Relaxed point defects in CdGa2SnAs4 (I-42m)

Each is one defect in a periodic cell, named by the atoms that it adds and removes. Nearby atoms may have rearranged, and its site needn't be the most stable one. Unless it was free, the lattice is the bulk crystal's, which may come from another functional.

Nb in place of one Sn atom (As24Cd6Ga12NbSn5, charge +1), loosely relaxed in r2SCAN:
48
Lattice="2.9386 -8.8159 -5.8909 2.9386 8.8159 -5.8909 8.8159 -2.9386 5.8909" pbc="T T T"
Ga 5.861 -2.983 -8.843
As 4.401 -4.427 -7.467
As 7.277 -1.417 -7.467
As 4.51 1.395 -7.474
Sn 5.878 -5.881 -5.893
Cd 2.985 -2.883 -5.9
Cd 8.8 -2.892 -5.874
Cd 14.684 -2.938 -5.887
Nb 5.891 -0.003 -5.899
Cd 2.97 2.875 -5.89
Cd 8.767 2.88 -5.879
Sn 5.864 5.879 -5.896
As 4.416 -7.348 -4.306
As 7.354 -4.415 -4.315
As 13.225 -4.427 -4.303
As 4.505 -1.356 -4.323
As 10.328 -1.446 -4.317
As 7.255 1.359 -4.295
As 4.407 4.394 -4.318
Ga 5.901 -8.808 -2.958
Ga 2.969 -5.838 -2.979
Ga 11.743 -2.952 -2.957
Ga 8.818 -5.877 -2.946
Ga 5.905 -2.963 -2.941
Ga 2.894 0.023 -2.935
Ga 8.858 -0.029 -2.915
Ga 11.754 2.932 -2.95
Ga 5.857 2.957 -2.916
Ga 8.803 5.873 -2.941
As 10.286 -10.289 -1.594
As 7.354 -7.345 -1.578
As 4.409 -4.391 -1.577
As 10.272 -4.399 -1.581
As 1.467 -1.474 -1.59
As 7.343 -1.477 -1.578
As 4.391 1.463 -1.584
As 10.302 1.454 -1.569
As 7.331 4.414 -1.571
Sn 8.853 -8.794 -0.021
Sn 8.774 -2.976 -0.001
Cd 5.867 -0.005 0.002
Sn 8.81 2.927 0.007
As 10.31 -7.311 1.576
As 7.302 -4.443 1.597
As 4.394 -1.486 1.588
As 10.248 -1.49 1.564
As 7.338 1.465 1.586
Ga 8.811 -0.004 2.935

Nb in place of one Sn atom (As24Cd6Ga12NbSn5, charge -1, atomic moments summing to 1.6 μB), loosely relaxed in r2SCAN:
48
Lattice="2.9386 -8.8159 -5.8909 2.9386 8.8159 -5.8909 8.8159 -2.9386 5.8909" pbc="T T T"
Ga 5.912 -2.948 -8.85
Ga 8.824 -0.027 -8.852
As 4.412 -4.405 -7.48
As 7.298 -1.42 -7.493
As 4.463 1.422 -7.492
Sn 5.871 -5.871 -5.894
Cd 2.997 -2.866 -5.885
Cd 8.758 -2.878 -5.903
Cd 14.677 -2.943 -5.867
Nb 5.884 -0.002 -5.899
Cd 2.984 2.856 -5.9
Sn 5.871 5.849 -5.896
Cd 8.766 2.86 -5.847
As 4.419 -7.338 -4.307
As 7.334 -4.403 -4.302
As 13.203 -4.432 -4.298
As 4.474 -1.403 -4.283
As 10.282 -1.44 -4.327
As 7.283 1.397 -4.264
As 4.417 4.373 -4.309
Ga 2.915 -5.869 -2.964
Ga 8.819 -5.868 -2.955
Ga 11.753 -2.897 -2.967
Ga 5.85 -2.948 -2.932
Ga 2.934 -0.03 -2.932
Ga 8.827 0.018 -2.929
Ga 5.903 2.943 -2.927
Ga 11.758 2.925 -2.943
Ga 8.806 5.87 -2.945
As 10.283 -10.28 -1.587
As 7.348 -7.344 -1.599
As 4.406 -4.434 -1.569
As 10.288 -4.392 -1.597
As 1.46 -1.484 -1.564
As 7.368 -1.496 -1.584
As 10.315 1.446 -1.556
As 4.389 1.482 -1.58
As 7.328 4.432 -1.555
Sn 8.821 -8.794 -0.018
Sn 8.801 -2.969 0.008
Cd 5.882 -0.01 -0.03
Sn 8.818 2.935 -0.012
As 10.301 -7.313 1.554
As 7.323 -4.439 1.597
As 4.411 -1.487 1.564
As 10.272 -1.5 1.594
As 7.344 1.464 1.574
Ga 8.823 0.001 2.936

Nb in place of one Sn atom (As24Cd6Ga12NbSn5, charge -3, atomic moments summing to 1.6 μB), loosely relaxed in r2SCAN:
48
Lattice="2.9386 -8.8159 -5.8909 2.9386 8.8159 -5.8909 8.8159 -2.9386 5.8909" pbc="T T T"
Ga 5.911 -2.962 -8.871
Ga 8.787 -0.058 -8.887
Ga 5.814 2.902 -8.859
As 4.422 -4.407 -7.479
As 7.267 -1.413 -7.491
As 4.47 1.373 -7.458
Sn 5.874 -5.869 -5.894
Cd 2.975 -2.889 -5.892
Cd 8.753 -2.82 -5.885
Nb 5.93 0.019 -5.875
Cd 8.754 2.849 -5.862
Cd 3.034 2.86 -5.884
Sn 5.867 5.829 -5.923
As 4.408 -7.339 -4.312
As 7.34 -4.381 -4.31
As 13.219 -4.419 -4.283
As 4.47 -1.413 -4.321
As 10.278 -1.4 -4.285
As 4.469 4.371 -4.284
As 7.317 1.43 -4.224
Ga 8.794 -5.875 -2.969
Ga 11.741 -2.909 -2.97
Ga 11.743 2.903 -2.959
Ga 8.781 5.857 -2.966
Ga 5.829 -2.943 -2.946
Ga 2.949 -0.042 -2.948
Ga 8.832 0.048 -2.895
Ga 5.936 2.951 -2.905
As 10.28 -10.283 -1.6
As 7.324 -7.352 -1.623
As 4.403 -4.453 -1.589
As 10.273 -4.399 -1.591
As 1.462 -1.487 -1.577
As 7.361 -1.495 -1.581
As 4.394 1.493 -1.581
As 10.351 1.463 -1.504
As 7.332 4.472 -1.511
Sn 8.794 -8.808 -0.039
Sn 8.797 -2.968 0.01
Cd 5.886 0.002 -0.028
Sn 8.834 2.96 -0.007
Cd 11.734 5.863 0.003
As 4.406 -1.49 1.54
As 10.288 -7.336 1.551
As 7.314 -4.444 1.6
As 10.293 -1.49 1.588
As 7.358 1.482 1.585
Ga 8.826 -0.011 2.927

Nb in place of one Sn atom (As24Cd6Ga12NbSn5, atomic moments summing to 0.9 μB), loosely relaxed in r2SCAN:
48
Lattice="2.9386 -8.8159 -5.8909 2.9386 8.8159 -5.8909 8.8159 -2.9386 5.8909" pbc="T T T"
Ga 5.881 -2.965 -8.855
As 4.408 -4.411 -7.476
As 7.275 -1.406 -7.501
As 4.496 1.396 -7.51
Sn 5.875 -5.871 -5.892
Cd 8.768 -2.867 -5.888
Cd 14.682 -2.938 -5.878
Cd 3.016 -2.848 -5.893
Nb 5.883 -0.001 -5.902
Cd 2.989 2.847 -5.894
Cd 8.74 2.844 -5.859
Sn 5.865 5.865 -5.899
As 4.421 -7.342 -4.308
As 7.345 -4.403 -4.307
As 13.209 -4.426 -4.305
As 4.508 -1.369 -4.269
As 10.308 -1.436 -4.329
As 7.252 1.354 -4.251
As 4.409 4.384 -4.319
Ga 5.895 -8.829 -2.963
Ga 2.944 -5.848 -2.974
Ga 11.742 -2.923 -2.968
Ga 8.817 -5.871 -2.948
Ga 5.879 -2.958 -2.924
Ga 2.919 -0.007 -2.93
Ga 8.848 -0.01 -2.914
Ga 11.758 2.925 -2.948
Ga 5.877 2.953 -2.921
Ga 8.803 5.87 -2.946
As 10.286 -10.286 -1.595
As 7.346 -7.345 -1.589
As 4.406 -4.42 -1.566
As 10.282 -4.392 -1.591
As 1.459 -1.478 -1.576
As 7.362 -1.49 -1.574
As 10.317 1.444 -1.555
As 4.388 1.477 -1.578
As 7.324 4.429 -1.559
Sn 8.844 -8.787 -0.025
Sn 8.784 -2.982 0.008
Cd 5.874 -0.006 -0.018
Sn 8.813 2.931 -0.001
As 10.32 -7.299 1.555
As 7.301 -4.457 1.594
As 4.403 -1.486 1.569
As 10.26 -1.502 1.581
As 7.339 1.466 1.581
Ga 8.818 -0.001 2.934

Nb in place of one Sn atom (As24Cd6Ga12NbSn5, charge +1), loosely relaxed in HSE06:
48
Lattice="2.9386 -8.8159 -5.8909 2.9386 8.8159 -5.8909 8.8159 -2.9386 5.8909" pbc="T T T"
Ga 5.866 -2.981 -8.839
As 4.406 -4.437 -7.471
As 7.255 -1.391 -7.454
As 4.526 1.368 -7.465
Sn 5.876 -5.879 -5.891
Cd 2.993 -2.879 -5.906
Cd 8.792 -2.89 -5.881
Nb 5.892 0 -5.902
Cd 2.973 2.87 -5.896
Cd 8.76 2.872 -5.884
As 4.413 -7.346 -4.306
As 7.357 -4.42 -4.316
As 13.231 -4.428 -4.3
As 10.319 -1.451 -4.324
As 4.523 -1.339 -4.331
As 7.237 1.341 -4.304
As 4.404 4.395 -4.328
Ga 5.896 -8.806 -2.954
Ga 2.974 -5.84 -2.965
Ga 11.742 -2.954 -2.962
Ga 8.822 -5.878 -2.941
Ga 5.904 -2.964 -2.945
Ga 2.9 0.019 -2.933
Ga 8.858 -0.03 -2.92
Ga 5.854 2.96 -2.923
Ga 8.803 5.875 -2.938
As 10.274 -10.279 -1.582
As 7.358 -7.355 -1.574
As 4.405 -4.383 -1.565
As 10.267 -4.388 -1.575
As 1.468 -1.489 -1.59
As 7.348 -1.485 -1.584
As 4.389 1.472 -1.584
As 10.294 1.461 -1.565
As 7.333 4.406 -1.568
Sn 8.848 -8.789 -0.009
Sn 8.777 -2.966 0.006
Sn 2.929 -2.93 0.001
Cd 5.867 -0.009 -0.004
Sn 8.811 2.933 0.008
Cd 11.748 5.875 -0.001
As 10.324 -7.314 1.575
As 7.297 -4.442 1.586
As 4.396 -1.481 1.588
As 10.257 -1.489 1.569
As 7.338 1.469 1.579
Ga 8.81 -5.886 2.931
Ga 8.804 -0.006 2.933

Nb in place of one Sn atom (As24Cd6Ga12NbSn5, atomic moments summing to 0.8 μB), loosely relaxed in HSE06:
48
Lattice="2.9386 -8.8159 -5.8909 2.9386 8.8159 -5.8909 8.8159 -2.9386 5.8909" pbc="T T T"
Ga 5.887 -2.966 -8.85
As 4.414 -4.422 -7.474
As 7.265 -1.389 -7.503
As 4.502 1.378 -7.514
Sn 5.876 -5.871 -5.889
Cd 3.019 -2.85 -5.895
Cd 8.764 -2.87 -5.897
Cd 14.684 -2.941 -5.883
Nb 5.883 0.001 -5.901
Cd 2.987 2.845 -5.901
Cd 8.739 2.843 -5.863
Sn 5.865 5.867 -5.889
As 4.415 -7.338 -4.309
As 7.35 -4.41 -4.309
As 13.215 -4.43 -4.303
As 4.513 -1.361 -4.267
As 10.3 -1.442 -4.334
As 4.405 4.381 -4.324
As 7.247 1.346 -4.249
Ga 5.894 -8.827 -2.969
Ga 2.941 -5.848 -2.968
Ga 11.739 -2.929 -2.973
Ga 11.754 2.924 -2.956
Ga 8.82 -5.873 -2.944
Ga 5.877 -2.962 -2.931
Ga 2.918 -0.008 -2.927
Ga 8.85 -0.011 -2.913
Ga 5.877 2.954 -2.922
Ga 8.805 5.87 -2.942
As 10.276 -10.276 -1.585
As 7.351 -7.357 -1.586
As 4.398 -4.412 -1.558
As 10.276 -4.385 -1.582
As 1.461 -1.492 -1.575
As 7.363 -1.498 -1.579
As 4.384 1.483 -1.579
As 7.33 4.421 -1.555
As 10.309 1.454 -1.549
Sn 8.84 -8.786 -0.013
Sn 8.787 -2.972 0.011
Cd 5.876 -0.006 -0.021
Sn 8.814 2.936 0.002
As 10.324 -7.3 1.552
As 7.301 -4.451 1.584
As 4.41 -1.487 1.566
As 10.263 -1.499 1.582
As 7.341 1.47 1.576
Ga 8.814 -0.001 2.935

Nb in place of one Sn atom (As24Cd6Ga12NbSn5, charge -1, atomic moments summing to 1.6 μB), loosely relaxed in HSE06:
48
Lattice="2.9386 -8.8159 -5.8909 2.9386 8.8159 -5.8909 8.8159 -2.9386 5.8909" pbc="T T T"
Ga 8.815 -0.037 -8.859
Ga 5.924 -2.948 -8.846
Ga 5.845 2.944 -8.843
As 4.422 -4.411 -7.481
As 7.278 -1.4 -7.491
As 4.477 1.398 -7.491
Sn 5.872 -5.869 -5.887
Cd 3 -2.867 -5.886
Cd 8.747 -2.876 -5.918
Cd 14.677 -2.945 -5.87
Nb 5.885 0.001 -5.898
Cd 2.989 2.851 -5.914
Sn 5.871 5.85 -5.887
Cd 8.765 2.855 -5.845
As 4.409 -7.335 -4.304
As 7.339 -4.403 -4.3
As 13.208 -4.431 -4.286
As 4.48 -1.396 -4.293
As 10.261 -1.447 -4.335
As 7.281 1.383 -4.271
As 4.413 4.364 -4.318
Ga 11.75 -2.889 -2.969
Ga 11.756 2.925 -2.951
Ga 8.817 -5.87 -2.942
Ga 5.837 -2.949 -2.939
Ga 2.945 -0.037 -2.93
Ga 8.827 0.025 -2.925
Ga 5.912 2.935 -2.937
Ga 8.808 5.872 -2.939
As 10.275 -10.267 -1.577
As 7.343 -7.364 -1.598
As 4.398 -4.433 -1.558
As 10.286 -4.379 -1.593
As 1.463 -1.495 -1.562
As 7.367 -1.506 -1.595
As 4.387 1.493 -1.579
As 7.332 4.421 -1.55
As 10.311 1.46 -1.545
Sn 8.813 -8.796 -0.005
Sn 8.807 -2.954 0.009
Cd 5.887 -0.008 -0.037
Sn 8.823 2.943 -0.007
As 10.306 -7.316 1.547
As 7.327 -4.427 1.586
As 4.421 -1.486 1.557
As 10.286 -1.499 1.597
As 7.345 1.474 1.572
Ga 8.824 0.002 2.935

Nb in place of one Sn atom (As24Cd6Ga12NbSn5, charge -3, atomic moments summing to 1.6 μB), relaxed in HSE06:
48
Lattice="2.9386 -8.8159 -5.8909 2.9386 8.8159 -5.8909 8.8159 -2.9386 5.8909" pbc="T T T"
Ga 5.923 -2.961 -8.875
Ga 8.782 -0.06 -8.881
Ga 5.809 2.896 -8.854
As 4.427 -4.404 -7.478
As 7.248 -1.401 -7.499
As 4.478 1.355 -7.468
Sn 5.872 -5.869 -5.895
Cd 2.983 -2.881 -5.886
Cd 8.736 -2.818 -5.899
Nb 5.942 0.031 -5.88
Cd 3.042 2.849 -5.895
Cd 8.745 2.842 -5.855
Sn 5.868 5.828 -5.918
As 4.408 -7.337 -4.315
As 7.331 -4.382 -4.313
As 13.216 -4.42 -4.28
As 4.486 -1.4 -4.327
As 10.261 -1.404 -4.297
As 4.472 4.361 -4.292
As 7.308 1.42 -4.215
Ga 8.791 -5.872 -2.963
Ga 11.737 -2.9 -2.974
Ga 11.742 2.904 -2.961
Ga 8.788 5.856 -2.965
Ga 5.816 -2.941 -2.946
Ga 2.963 -0.052 -2.946
Ga 8.831 0.051 -2.895
Ga 5.945 2.95 -2.902
As 10.272 -10.277 -1.591
As 7.322 -7.36 -1.616
As 4.394 -4.458 -1.581
As 10.273 -4.392 -1.588
As 1.465 -1.494 -1.572
As 7.362 -1.5 -1.583
As 4.394 1.497 -1.577
As 10.35 1.466 -1.497
As 7.339 4.473 -1.503
Sn 8.787 -8.81 -0.031
Sn 8.805 -2.957 0.009
Cd 5.889 0.003 -0.027
Sn 8.838 2.963 -0.007
Cd 11.733 5.861 0.004
As 10.287 -7.341 1.542
As 4.405 -1.492 1.539
As 7.324 -4.438 1.584
As 10.3 -1.494 1.59
As 7.363 1.49 1.582
Ga 8.827 -0.009 2.931

Zn in place of one Ga atom (As24Cd6Ga11Sn6Zn, charge +1), loosely relaxed in r2SCAN:
48
Lattice="2.9386 -8.8159 -5.8909 2.9386 8.8159 -5.8909 8.8159 -2.9386 5.8909" pbc="T T T"
Ga 5.882 -2.903 -8.954
Ga 9.068 -0.287 -8.501
Zn 5.9 2.916 -8.284
As 4.409 -4.304 -7.621
As 7.284 -1.493 -7.443
As 4.348 1.356 -7.361
Sn 5.772 -5.744 -5.97
Cd 8.823 -2.971 -5.86
Cd 2.937 2.918 -5.858
Sn 5.822 -0.054 -5.807
Cd 8.799 2.848 -5.849
Sn 5.904 5.856 -5.843
As 3.879 -6.804 -4.521
As 13.231 -4.346 -4.355
As 7.305 -4.427 -4.297
As 10.306 -1.479 -4.304
As 7.31 1.434 -4.272
As 4.419 4.404 -4.311
As 4.375 -1.538 -4.248
Ga 8.818 -5.885 -2.985
Ga 2.955 0.034 -2.97
Ga 8.831 0.001 -2.969
Ga 8.793 5.832 -2.999
Ga 11.745 -2.967 -2.925
Ga 5.902 -2.938 -2.902
Ga 5.858 2.931 -2.93
Ga 11.594 3.221 -2.687
As 10.251 -4.437 -1.581
As 7.368 -1.441 -1.58
As 4.339 1.517 -1.559
As 10.31 1.463 -1.582
As 7.343 4.404 -1.602
As 7.423 -7.359 -1.516
As 4.507 -4.345 -1.453
As 1.552 -1.436 -1.533
Sn 8.926 -8.941 -0.02
Cd 11.752 -5.898 -0.038
Sn 8.828 -2.922 -0.021
Cd 5.875 0.057 -0.042
Sn 8.826 2.969 -0.013
As 10.803 -7.851 1.421
As 7.348 -4.425 1.527
As 7.352 1.487 1.547
As 4.432 -1.454 1.559
As 10.265 -1.475 1.589
Ga 8.814 0.021 2.898
As 7.32 -1.523 4.155
Cd 8.786 -2.87 5.823

Zn in place of one Ga atom (As64Cd16Ga31Sn16Zn, charge -1), relaxed in r2SCAN:
128
Lattice="11.7545 11.7545 0 -11.7545 11.7545 0 0 11.7545 11.7819" pbc="T T T"
Sn -2.936 2.952 0.015
Cd -0.031 5.848 0.024
Sn 2.93 8.796 0.007
Cd 5.88 11.748 0.003
Cd -11.728 11.76 0.022
Sn -8.828 14.647 0.021
Cd -5.884 17.611 0.004
Sn -2.933 20.558 0.005
As -1.491 4.394 1.602
As 1.463 7.337 1.591
As -4.423 7.358 1.585
As -7.354 10.274 1.583
As -1.482 10.28 1.582
As 4.396 10.28 1.582
As -10.296 13.233 1.613
As -4.42 13.228 1.587
As 1.462 13.225 1.584
As 7.344 13.223 1.586
As -7.369 16.159 1.586
As -1.484 16.16 1.582
As 4.398 16.158 1.583
As -4.419 19.103 1.583
As 1.459 19.107 1.584
As -1.486 22.047 1.586
Zn -0.003 2.952 2.942
Ga -2.933 5.885 2.908
Ga -5.877 8.826 2.941
Ga -0.002 8.814 2.944
Ga 5.878 8.826 2.95
Ga -8.824 11.768 2.91
Ga -2.942 11.763 2.941
Ga 2.941 11.763 2.946
Ga -5.891 14.705 2.947
Ga 0.001 14.704 2.945
Ga 5.891 14.702 2.944
Ga -2.943 17.645 2.946
Ga 2.939 17.646 2.94
Ga 0.003 20.597 2.944
Ga -8.821 17.633 2.981
Ga -2.937 23.527 2.977
As -1.457 7.333 4.303
As -4.4 10.285 4.305
As 1.475 10.285 4.302
As -7.344 13.215 4.304
As -1.458 13.219 4.307
As 4.424 13.222 4.306
As -10.284 16.164 4.281
As -4.404 16.165 4.304
As 1.478 16.167 4.304
As 7.366 16.167 4.298
As -7.326 19.104 4.307
As -1.454 19.101 4.303
As 4.422 19.098 4.307
As -4.408 22.037 4.303
As 1.48 22.049 4.303
As -1.444 24.969 4.28
Sn 0.003 11.74 5.895
Cd -8.833 14.709 5.868
Cd -2.942 14.684 5.893
Cd 2.94 14.68 5.895
Sn -11.722 17.608 5.872
Sn -5.879 17.62 5.895
Sn -0.003 17.619 5.894
Sn 5.882 17.608 5.885
Cd -8.816 20.556 5.893
Cd -2.939 20.564 5.891
Cd 2.931 20.561 5.886
Cd 8.823 20.552 5.885
Sn -5.873 23.496 5.895
Sn -0.028 23.501 5.873
Sn 5.874 23.499 5.885
Cd -2.918 26.407 5.864
As -1.481 10.289 7.48
As -4.423 13.219 7.476
As 1.454 13.224 7.482
As -7.357 16.161 7.476
As -1.477 16.164 7.483
As 4.401 16.167 7.48
As -10.302 19.102 7.48
As -4.419 19.1 7.476
As 1.458 19.095 7.48
As 7.333 19.096 7.473
As -7.356 22.045 7.477
As -1.471 22.037 7.479
As 4.401 22.041 7.475
As -4.414 24.982 7.471
As 1.455 24.972 7.455
As -1.472 27.92 7.455
Ga 0.003 8.829 8.836
Ga -2.934 11.773 8.845
Ga 2.942 11.767 8.842
Ga -5.881 14.706 8.833
Ga 5.879 14.699 8.833
Ga -8.814 17.646 8.832
Ga -2.941 17.643 8.841
Ga 2.933 17.632 8.848
Ga 8.826 17.635 8.824
Ga -5.878 20.583 8.835
Ga -0.005 20.578 8.837
Ga 5.876 20.579 8.835
Ga -2.937 23.516 8.828
Ga 2.931 23.521 8.826
Ga 0 26.457 8.814
Ga -0.005 14.703 8.855
As -1.467 13.228 10.214
As -4.402 16.154 10.19
As 1.48 16.154 10.218
As -7.339 19.104 10.194
As -1.458 19.1 10.195
As 4.413 19.103 10.196
As -10.278 22.04 10.198
As -4.395 22.04 10.195
As 1.483 22.033 10.195
As 7.36 22.035 10.198
As -7.336 24.989 10.191
As -1.46 24.982 10.186
As 4.412 24.977 10.19
As -4.393 27.915 10.192
As 1.481 27.911 10.189
As -1.463 30.859 10.19
Sn -2.941 20.554 11.778
Cd -5.885 23.499 11.778
Cd -0.003 23.496 11.776
Sn -2.94 26.43 11.778
Sn 2.939 26.436 11.779
Cd 0.001 29.376 11.776
Cd 5.881 29.376 11.779
Sn 2.938 32.314 11.779

Zn in place of one Ga atom (As64Cd16Ga31Sn16Zn, atomic moments summing to 0.6 μB), relaxed in r2SCAN:
128
Lattice="11.7545 11.7545 0 -11.7545 11.7545 0 0 11.7545 11.7819" pbc="T T T"
Cd -0.03 5.85 0.024
Sn -2.943 8.8 0.004
Sn 2.932 8.799 0.01
Cd -5.887 11.747 0.002
Cd -0.005 11.742 0.001
Cd 5.879 11.75 0.007
Cd -11.73 11.761 0.026
Sn -8.826 14.648 0.023
Sn -2.941 14.677 0.002
Sn 2.936 14.682 0.004
Sn 8.819 14.704 0.024
Cd -5.885 17.613 0.006
Cd -0.001 17.624 0.001
Cd 5.877 17.622 0.006
Sn -2.934 20.56 0.01
Sn 2.936 20.559 0.003
As -1.484 4.402 1.609
As 1.464 7.34 1.592
As -4.424 7.359 1.591
As -7.351 10.276 1.586
As -1.48 10.281 1.587
As 4.398 10.286 1.586
As -10.293 13.239 1.617
As -4.419 13.229 1.591
As 1.462 13.226 1.59
As 7.343 13.227 1.592
As -7.365 16.162 1.589
As -1.481 16.162 1.587
As 4.397 16.161 1.59
As -4.418 19.105 1.587
As 1.459 19.108 1.589
As -1.483 22.051 1.591
Ga -2.933 5.881 2.917
Ga -5.88 8.823 2.949
Ga -8.827 11.758 2.915
Ga -2.942 11.759 2.947
Ga -5.891 14.7 2.95
Ga -2.944 17.64 2.95
Ga 2.936 17.643 2.947
Zn -0.002 2.945 2.952
Ga -0.002 8.81 2.95
Ga 5.875 8.823 2.951
Ga 2.939 11.76 2.953
Ga -0.001 14.7 2.951
Ga 5.885 14.7 2.952
Ga -8.82 17.63 2.981
Ga -0.001 20.589 2.95
Ga -2.938 23.522 2.982
As -1.461 7.337 4.31
As -4.405 10.289 4.311
As 1.472 10.286 4.31
As -7.351 13.217 4.306
As -1.462 13.22 4.312
As 4.418 13.224 4.313
As -10.287 16.169 4.29
As -4.407 16.164 4.309
As 1.474 16.168 4.31
As 7.361 16.171 4.306
As -7.331 19.107 4.312
As -1.461 19.102 4.309
As 4.415 19.101 4.314
As -4.412 22.038 4.309
As 1.473 22.051 4.31
As -1.45 24.976 4.286
Sn 0.001 11.741 5.901
Cd -8.833 14.701 5.874
Cd -2.941 14.685 5.897
Cd 2.937 14.683 5.9
Sn -11.726 17.611 5.88
Sn -5.879 17.62 5.897
Sn -0.004 17.62 5.899
Sn 5.879 17.612 5.891
Cd -8.817 20.558 5.898
Cd -2.941 20.565 5.895
Cd 2.929 20.562 5.892
Cd 8.821 20.555 5.892
Sn -5.874 23.497 5.899
Sn -0.031 23.504 5.878
Sn 5.871 23.5 5.891
Cd -2.921 26.41 5.869
As -1.481 10.292 7.485
As -4.42 13.223 7.48
As 1.456 13.226 7.486
As -7.358 16.165 7.478
As -1.477 16.164 7.486
As 4.402 16.168 7.484
As -10.299 19.107 7.486
As -4.416 19.102 7.48
As 1.461 19.097 7.484
As 7.336 19.099 7.476
As -7.354 22.046 7.482
As -1.472 22.04 7.483
As 4.4 22.044 7.478
As -4.412 24.985 7.476
As 1.456 24.975 7.461
As -1.473 27.921 7.461
Ga -0.001 8.825 8.842
Ga 2.94 11.763 8.846
Ga 5.877 14.695 8.836
Ga -8.819 17.64 8.839
Ga -2.943 17.636 8.845
Ga 8.822 17.631 8.83
Ga -5.88 20.578 8.841
Ga -0.006 20.574 8.84
Ga 5.875 20.575 8.839
Ga -2.94 23.514 8.835
Ga 2.929 23.516 8.832
Ga -0.002 26.453 8.822
Ga 5.871 26.452 8.837
Ga -2.937 11.767 8.852
Ga -0.005 14.7 8.858
Ga 2.933 17.628 8.851
As -1.47 13.232 10.221
As -4.408 16.157 10.199
As 1.477 16.156 10.221
As -7.344 19.104 10.201
As -1.464 19.103 10.2
As 4.411 19.105 10.2
As -10.283 22.043 10.204
As -4.401 22.041 10.202
As 1.477 22.035 10.2
As 7.354 22.037 10.203
As -7.339 24.989 10.195
As -1.464 24.983 10.194
As 4.407 24.98 10.196
As -4.398 27.916 10.197
As 1.474 27.913 10.198
As -1.468 30.86 10.196

Ge in place of one As atom (As23Cd6Ga12GeSn6, charge +3), loosely relaxed in r2SCAN:
48
Lattice="2.9386 -8.8159 -5.8909 2.9386 8.8159 -5.8909 8.8159 -2.9386 5.8909" pbc="T T T"
Ga 5.908 -2.878 -8.902
Ga 8.969 -0.054 -8.675
Ga 5.823 3.076 -8.7
As 4.338 -4.343 -7.677
As 7.34 -1.469 -7.456
As 4.427 1.441 -7.503
Sn 5.695 -6.055 -6.338
Cd 3.162 -8.588 -5.868
Sn 5.869 -0.004 -5.861
Cd 2.943 2.966 -5.9
Cd 8.671 -3.116 -5.814
Sn 11.749 -0.078 -5.738
As 13.341 -4.258 -4.358
As 4.357 -1.556 -4.427
As 10.185 -1.571 -4.272
As 7.373 1.463 -4.339
As 4.421 4.435 -4.328
As 6.89 -4.893 -4.195
Ge 4.886 -6.874 -3.955
Ga 2.95 -0.045 -3.086
Ga 8.807 -5.999 -2.96
Ga 5.768 -2.978 -2.976
Ga 5.93 2.969 -3.02
Ga 11.746 -2.975 -2.946
Ga 8.778 -0.016 -2.938
Ga 11.745 3.004 -2.875
Ga 8.855 5.912 -2.854
As 4.462 1.408 -1.789
As 10.216 -4.451 -1.656
As 7.307 -1.552 -1.662
As 1.543 -1.414 -1.568
As 10.27 1.483 -1.614
As 7.343 4.404 -1.578
As 10.328 -10.198 -1.544
As 4.362 -4.328 -1.47
As 7.437 -7.39 -1.45
Cd 11.67 -5.968 -0.079
Cd 5.881 0.008 -0.098
Cd 5.903 -5.849 0.014
Sn 8.781 -2.971 -0.034
Sn 8.896 3.01 0.004
Sn 2.958 -2.837 0.119
As 10.264 -1.495 1.506
As 7.35 1.495 1.466
As 7.331 -4.387 1.623
As 4.505 -1.399 1.638
As 10.259 -7.322 1.651
Ga 8.778 0.013 2.809
